Relaxed structures: R3m MoS2(0001) on P-4m2 Ga2AsP(112) [zincblende (110)]

10 cells of MoS2(0001) on 2 of Ga2AsP(112), with [10-10] along [1-10]; the film is strained by +0.5% and −1.2% in the plane and +0.6% along its normal. The learned potential PET-MAD placed the film on the substrate, for up to three pairs of terminations. DFT then relaxed up to 6 Å on each side of the interface, with the rest of the substrate held and the rest of the film rigid, and the same atoms of each slab alone.

The strained slab of R3m MoS2(0001) alone (40 Mo and 80 S atoms), relaxed in r2SCAN+rVV10:
120
Lattice="5.5327 0 0 0 15.6892 0 0 0 35.84" pbc="T T F"
S 4.326 0.837 7.09
S 1.56 2.405 7.09
S 4.326 3.975 7.09
S 1.56 5.543 7.09
S 4.327 7.112 7.09
S 1.56 8.682 7.09
S 4.326 10.25 7.09
S 1.56 11.819 7.09
S 4.327 13.388 7.09
S 1.56 14.957 7.09
Mo 2.486 0.836 8.647
Mo 5.252 2.405 8.647
Mo 2.486 3.974 8.647
Mo 5.252 5.543 8.647
Mo 2.486 7.112 8.647
Mo 5.252 8.681 8.647
Mo 2.486 10.249 8.647
Mo 5.252 11.818 8.647
Mo 2.486 13.387 8.647
Mo 5.252 14.956 8.647
S 4.326 0.837 10.204
S 1.559 2.406 10.203
S 4.326 3.975 10.203
S 1.559 5.544 10.203
S 4.326 7.113 10.203
S 1.559 8.681 10.203
S 4.326 10.25 10.203
S 1.559 11.819 10.204
S 4.326 13.388 10.203
S 1.56 14.957 10.203
S 0.63 0.842 13.246
S 3.397 2.411 13.246
S 0.63 3.98 13.246
S 3.397 5.549 13.246
S 0.63 7.117 13.246
S 3.397 8.686 13.246
S 0.63 10.255 13.246
S 3.397 11.824 13.246
S 0.63 13.393 13.246
S 3.397 14.962 13.246
Mo 4.323 0.84 14.804
Mo 1.557 2.409 14.804
Mo 4.323 3.978 14.804
Mo 1.557 5.547 14.804
Mo 4.323 7.116 14.804
Mo 1.557 8.685 14.804
Mo 4.323 10.254 14.804
Mo 1.557 11.823 14.804
Mo 4.323 13.392 14.804
Mo 1.557 14.961 14.804
S 0.63 0.84 16.362
S 3.396 2.409 16.362
S 0.63 3.978 16.362
S 3.396 5.547 16.362
S 0.63 7.116 16.362
S 3.396 8.685 16.362
S 0.63 10.254 16.362
S 3.396 11.823 16.362
S 0.63 13.392 16.362
S 3.396 14.961 16.362
S 2.474 0.842 19.485
S 5.241 2.411 19.485
S 2.474 3.98 19.485
S 5.241 5.549 19.485
S 2.474 7.117 19.485
S 5.241 8.686 19.485
S 2.474 10.255 19.485
S 5.241 11.824 19.485
S 2.474 13.393 19.485
S 5.241 14.962 19.485
Mo 0.635 0.84 21.044
Mo 3.401 2.409 21.044
Mo 0.635 3.978 21.044
Mo 3.401 5.547 21.044
Mo 0.635 7.116 21.044
Mo 3.401 8.685 21.044
Mo 0.635 10.254 21.044
Mo 3.401 11.823 21.044
Mo 0.635 13.392 21.044
Mo 3.401 14.961 21.044
S 2.474 0.84 22.602
S 5.24 2.409 22.602
S 2.474 3.978 22.602
S 5.24 5.547 22.602
S 2.474 7.116 22.602
S 5.24 8.685 22.602
S 2.474 10.254 22.602
S 5.24 11.823 22.602
S 2.474 13.392 22.602
S 5.24 14.961 22.602
S 4.309 0.845 25.637
S 1.543 2.413 25.637
S 4.309 3.982 25.637
S 1.543 5.551 25.637
S 4.309 7.12 25.637
S 1.543 8.689 25.637
S 4.309 10.258 25.637
S 1.543 11.827 25.637
S 4.309 13.396 25.637
S 1.543 14.965 25.637
Mo 2.47 0.842 27.193
Mo 5.236 2.411 27.193
Mo 2.47 3.98 27.193
Mo 5.236 5.548 27.193
Mo 2.47 7.117 27.193
Mo 5.236 8.686 27.193
Mo 2.47 10.255 27.193
Mo 5.236 11.824 27.193
Mo 2.47 13.393 27.193
Mo 5.236 14.962 27.193
S 4.309 0.842 28.75
S 1.543 2.411 28.75
S 4.309 3.98 28.75
S 1.543 5.549 28.75
S 4.309 7.118 28.75
S 1.543 8.687 28.75
S 4.309 10.256 28.75
S 1.543 11.825 28.75
S 4.309 13.394 28.75
S 1.543 14.963 28.75
